Relaxed structures: P63/mmc Al5C3N(0001) on Fd-3m Ge(111)

4 cells of Al5C3N(0001) on 3 of Ge(111), with [2-1-10] along [1-21]; the film is strained by +4.3% and +4.3% in the plane and −1.7% along its normal. The learned potential PET-MAD placed the film on the substrate, for up to three pairs of terminations. DFT then relaxed up to 6 Å on each side of the interface, with the rest of the substrate held and the rest of the film rigid, and the same atoms of each slab alone.

The interface (40 Al, 24 C, 42 Ge, 3 H and 8 N atoms), relaxed in r2SCAN+rVV10:
117
Lattice="0 6.9296 0 -6.0012 -3.4648 0 0 0 56" pbc="T T F"
H -5.991 1.156 6.549
H -1.99 1.156 6.549
H -3.99 4.621 6.549
Ge -5.992 1.157 8.09
Ge -1.992 1.157 8.09
Ge -3.992 4.622 8.09
Ge -5.993 -1.153 8.87
Ge -3.993 2.312 8.87
Ge -1.992 5.776 8.87
Ge -5.994 -1.154 11.314
Ge -3.993 2.311 11.314
Ge -1.993 5.775 11.314
Ge -3.994 0.001 12.137
Ge -5.994 3.465 12.137
Ge -1.993 3.465 12.137
Ge -4.001 0 14.586
Ge 0 0 14.586
Ge -2 3.465 14.586
Ge -4.001 -2.31 15.402
Ge -2 1.155 15.402
Ge 0 4.62 15.402
Ge -4.001 -2.31 17.852
Ge -2 1.155 17.852
Ge 0 4.62 17.852
Ge -2 -1.155 18.669
Ge -4.001 2.31 18.669
Ge 0 2.31 18.669
Ge -2 -1.155 21.119
Ge -4.001 2.31 21.119
Ge 0 2.31 21.119
Ge -4.001 0 21.936
Ge 0 0 21.936
Ge -2 3.465 21.936
Ge -3.98 0.006 24.392
Ge -2.02 3.484 24.392
Ge -0.01 6.908 24.392
Ge -4.043 -2.302 25.205
Ge -5.99 1.119 25.204
Ge -1.977 1.187 25.203
Ge -4.015 -2.305 27.666
Ge -1.998 1.165 27.664
Ge 0 4.615 27.666
Ge -2.003 -1.152 28.358
Ge -4.003 2.311 28.473
Ge -0.004 2.313 28.711
Al -2.007 -1.147 30.822
Al -4.949 0.702 30.896
Al -2.138 2.313 30.897
C -0.008 2.319 30.895
Al -4.939 3.943 30.901
C -3.006 0.571 31.215
C -2.997 4.06 31.216
C -0.02 5.789 31.215
Al -0.008 2.319 32.967
Al -2.99 0.546 33.113
Al -2.982 4.087 33.114
Al -0.051 5.788 33.113
C -5.031 -2.839 34.045
C -5.032 0.548 34.044
C -1.963 2.318 34.046
C -2.008 -1.146 34.111
Al -4.045 -1.147 35.049
Al -0.99 0.619 35.05
Al -4.009 2.319 35.028
Al -0.988 4.021 35.05
C -4.008 -1.146 36.956
C -1.008 0.586 36.956
C -4.008 2.319 36.956
C -1.008 4.051 36.956
Al -5.009 -2.878 37.221
Al -2.008 -1.145 37.221
Al -5.009 0.587 37.221
Al -2.008 2.319 37.221
N -5.009 -2.876 39.165
Al -4.009 -1.144 39.166
N -2.009 -1.143 39.165
N -5.009 0.589 39.165
Al -1.008 0.589 39.166
Al -4.009 2.321 39.166
N -2.009 2.322 39.165
Al -1.008 4.053 39.166
Al -5.009 -2.877 41.11
Al -2.008 -1.145 41.11
Al -5.009 0.588 41.11
Al -2.008 2.32 41.11
C -4.009 -1.145 41.374
C -1.008 0.587 41.374
C -4.009 2.32 41.374
C -1.008 4.052 41.374
Al -4.01 -1.145 43.288
Al -1.009 0.588 43.288
Al -4.01 2.32 43.288
Al -1.009 4.052 43.288
C -5.009 -2.877 44.267
C -2.008 -1.145 44.267
C -5.009 0.588 44.267
C -2.008 2.32 44.267
Al -3.008 0.588 45.245
Al -0.007 2.32 45.245
Al -3.008 4.053 45.245
Al -0.007 5.785 45.245
C -3.007 0.584 47.156
C -0.006 2.316 47.156
C -3.007 4.049 47.156
C -0.006 5.781 47.156
Al -5.007 -2.881 47.454
Al -2.006 -1.148 47.454
Al -5.007 0.584 47.454
Al -2.006 2.317 47.454
Al -3.009 0.583 49.298
Al -0.009 2.315 49.298
Al -3.009 4.048 49.298
Al -0.009 5.78 49.298
N -5.009 -2.884 49.442
N -2.009 -1.152 49.442
N -5.009 0.581 49.442
N -2.009 2.313 49.442

The strained slab of P63/mmc Al5C3N(0001) alone (40 Al, 24 C and 8 N atoms), relaxed in r2SCAN+rVV10:
72
Lattice="0 6.9296 0 -6.0012 -3.4648 0 0 0 32" pbc="T T F"
Al -5.011 -2.873 6.757
Al -2.011 -1.141 6.757
Al -5.011 0.592 6.757
Al -2.011 2.324 6.758
C -3.011 0.592 6.935
C -0.01 2.324 6.935
C -3.011 4.056 6.935
C -0.01 5.789 6.935
Al -3.01 0.592 8.871
Al -0.01 2.324 8.871
Al -3.01 4.057 8.871
Al -0.009 5.789 8.871
C -5.01 -2.873 9.862
C -2.01 -1.14 9.862
C -5.01 0.592 9.862
C -2.01 2.324 9.863
Al -4.01 -1.14 10.843
Al -1.009 0.592 10.843
Al -4.01 2.325 10.843
Al -1.009 4.057 10.843
C -4.009 -1.14 12.755
C -1.009 0.593 12.755
C -4.009 2.325 12.755
C -1.009 4.058 12.755
Al -5.009 -2.871 13.019
Al -2.009 -1.139 13.019
Al -5.009 0.593 13.019
Al -2.009 2.326 13.019
N -5.01 -2.869 14.964
Al -4.009 -1.137 14.965
N -2.009 -1.137 14.964
N -5.01 0.596 14.964
Al -1.009 0.595 14.965
Al -4.009 2.328 14.965
N -2.009 2.328 14.964
Al -1.009 4.06 14.965
Al -5.01 -2.871 16.909
Al -2.009 -1.138 16.909
Al -5.01 0.594 16.909
Al -2.009 2.327 16.909
C -4.009 -1.139 17.172
C -1.009 0.594 17.172
C -4.009 2.326 17.172
C -1.009 4.058 17.172
Al -4.011 -1.138 19.086
Al -1.01 0.594 19.086
Al -4.011 2.326 19.086
Al -1.01 4.059 19.086
C -5.01 -2.871 20.065
C -2.009 -1.138 20.065
C -5.01 0.594 20.065
C -2.009 2.327 20.065
Al -3.008 0.594 21.043
Al -0.008 2.326 21.043
Al -3.008 4.059 21.043
Al -0.008 5.791 21.043
C -3.008 0.59 22.954
C -0.007 2.323 22.954
C -3.008 4.055 22.954
C -0.007 5.787 22.954
Al -5.008 -2.874 23.253
Al -2.007 -1.142 23.253
Al -5.008 0.591 23.253
Al -2.007 2.323 23.253
Al -3.01 0.589 25.096
Al -0.009 2.322 25.096
Al -3.01 4.054 25.096
Al -0.009 5.786 25.096
N -5.01 -2.878 25.24
N -2.01 -1.145 25.24
N -5.01 0.587 25.24
N -2.01 2.319 25.24

The interface (40 Al, 24 C, 42 Ge, 3 H and 8 N atoms), relaxed in r2SCAN+rVV10:
117
Lattice="0 6.9296 0 -6.0012 -3.4648 0 0 0 56" pbc="T T F"
H -5.991 1.156 6.518
H -1.99 1.156 6.518
H -3.99 4.621 6.518
Ge -5.992 1.157 8.06
Ge -1.992 1.157 8.06
Ge -3.992 4.622 8.06
Ge -5.993 -1.153 8.839
Ge -3.993 2.312 8.839
Ge -1.992 5.776 8.839
Ge -5.994 -1.154 11.284
Ge -3.993 2.311 11.284
Ge -1.993 5.775 11.284
Ge -3.994 0.001 12.106
Ge -5.994 3.465 12.106
Ge -1.993 3.465 12.106
Ge -4.001 0 14.555
Ge 0 0 14.555
Ge -2 3.465 14.555
Ge -4.001 -2.31 15.372
Ge -2 1.155 15.372
Ge 0 4.62 15.372
Ge -4.001 -2.31 17.822
Ge -2 1.155 17.822
Ge 0 4.62 17.822
Ge -2 -1.155 18.639
Ge -4.001 2.31 18.639
Ge 0 2.31 18.639
Ge -2 -1.155 21.088
Ge -4.001 2.31 21.088
Ge 0 2.31 21.088
Ge -4.001 0 21.905
Ge 0 0 21.905
Ge -2 3.465 21.905
Ge -4.005 -0.022 24.364
Ge -0.018 0.011 24.363
Ge -1.983 3.472 24.363
Ge -5.978 1.177 25.178
Ge -2.035 1.163 25.176
Ge -3.993 4.585 25.177
Ge -4.024 -2.302 27.64
Ge -1.988 1.167 27.639
Ge -0.002 4.597 27.641
Ge -2.004 -1.156 28.379
Ge -0.003 2.308 28.44
Ge -4.004 2.308 28.573
N -4.004 2.307 30.713
Al -0.004 2.307 30.908
N -3.97 -1.152 31.069
Al -2.957 0.502 31.131
N -1.016 0.541 31.069
Al -2.965 4.116 31.131
N -1.027 4.067 31.069
Al -0.09 5.768 31.13
Al -4.045 -1.154 32.991
Al -0.981 0.607 32.991
Al -0.987 4.002 32.991
Al -4.005 2.307 33.062
C -3.013 0.595 33.267
C -5.982 2.304 33.267
C -0.004 2.307 33.312
C -3.018 4.021 33.266
Al -3.002 0.574 35.186
Al -0.004 2.307 35.205
Al -3.005 4.041 35.186
Al -0.005 5.77 35.186
C -4.005 -1.158 36.177
C -1.004 0.574 36.177
C -4.005 2.307 36.177
C -1.004 4.039 36.177
Al -5.005 0.574 37.156
Al -2.004 2.307 37.156
Al -5.005 4.039 37.156
Al -2.004 5.771 37.156
C -5.005 -2.89 39.07
C -2.004 -1.158 39.07
C -5.005 0.575 39.07
C -2.004 2.307 39.07
Al -4.004 -1.158 39.334
Al -1.003 0.575 39.334
Al -4.004 2.307 39.334
Al -1.003 4.039 39.334
N -4.004 -1.16 41.279
Al -5.004 0.573 41.281
N -1.003 0.572 41.279
N -4.004 2.305 41.279
Al -2.003 2.305 41.281
Al -5.004 4.038 41.281
N -1.003 4.037 41.279
Al -2.003 5.77 41.281
Al -4.004 -1.159 43.224
Al -1.004 0.573 43.224
Al -4.004 2.306 43.224
Al -1.004 4.038 43.224
C -5.005 0.573 43.488
C -2.005 2.305 43.488
C -5.005 4.038 43.488
C -2.005 5.77 43.488
Al -5.004 0.568 45.402
Al -2.003 2.301 45.402
Al -5.004 4.033 45.402
Al -2.003 5.766 45.402
C -4.007 -1.163 46.378
C -1.006 0.57 46.378
C -4.007 2.302 46.378
C -1.006 4.034 46.378
Al -3.004 0.569 47.359
Al -0.003 2.302 47.359
Al -3.004 4.034 47.359
Al -0.003 5.767 47.359
C -3.006 0.567 49.3
C -0.006 2.3 49.3
C -3.006 4.032 49.3
C -0.006 5.764 49.3
Al -4.006 -1.163 49.482
Al -1.006 0.569 49.482
Al -4.006 2.301 49.482
Al -1.006 4.034 49.482

The strained slab of P63/mmc Al5C3N(0001) alone (40 Al, 24 C and 8 N atoms), relaxed in r2SCAN+rVV10:
72
Lattice="0 6.9296 0 -6.0012 -3.4648 0 0 0 32" pbc="T T F"
N -4.005 -1.16 6.765
N -1.005 0.572 6.766
N -4.005 2.304 6.766
N -1.005 4.037 6.766
Al -3.005 0.572 6.905
Al -0.005 2.305 6.905
Al -3.005 4.037 6.905
Al -0.004 5.769 6.905
Al -4.005 -1.16 8.746
Al -1.005 0.572 8.746
Al -4.005 2.304 8.746
Al -1.005 4.037 8.746
C -3.005 0.572 9.037
C -0.005 2.304 9.037
C -3.005 4.037 9.037
C -0.005 5.769 9.037
Al -3.006 0.573 10.948
Al -0.005 2.306 10.949
Al -3.006 4.038 10.948
Al -0.005 5.77 10.948
C -4.007 -1.159 11.936
C -1.006 0.574 11.936
C -4.007 2.306 11.936
C -1.006 4.039 11.936
Al -5.006 -2.891 12.915
Al -2.006 -1.159 12.915
Al -5.006 0.574 12.915
Al -2.006 2.306 12.915
C -5.007 -2.89 14.828
C -2.006 -1.158 14.828
C -5.007 0.574 14.828
C -2.006 2.307 14.828
Al -4.006 -1.158 15.093
Al -1.005 0.574 15.093
Al -4.006 2.307 15.093
Al -1.005 4.039 15.093
N -4.005 -1.16 17.037
Al -5.005 0.573 17.039
N -1.005 0.572 17.037
N -4.005 2.304 17.037
Al -2.005 2.305 17.039
Al -5.005 4.038 17.039
N -1.005 4.037 17.037
Al -2.005 5.77 17.039
Al -4.006 -1.159 18.983
Al -1.006 0.573 18.983
Al -4.006 2.305 18.983
Al -1.006 4.038 18.983
C -5.007 0.573 19.247
C -2.006 2.305 19.247
C -5.007 4.038 19.247
C -2.006 5.77 19.247
Al -5.006 0.568 21.161
Al -2.005 2.3 21.161
Al -5.006 4.033 21.161
Al -2.005 5.765 21.161
C -4.009 -1.163 22.137
C -1.008 0.569 22.137
C -4.009 2.302 22.137
C -1.008 4.034 22.137
Al -3.006 0.569 23.118
Al -0.005 2.301 23.118
Al -3.006 4.034 23.118
Al -0.005 5.766 23.118
C -3.008 0.567 25.059
C -0.007 2.299 25.059
C -3.008 4.032 25.059
C -0.007 5.764 25.059
Al -4.008 -1.164 25.24
Al -1.007 0.569 25.24
Al -4.008 2.301 25.24
Al -1.007 4.033 25.24
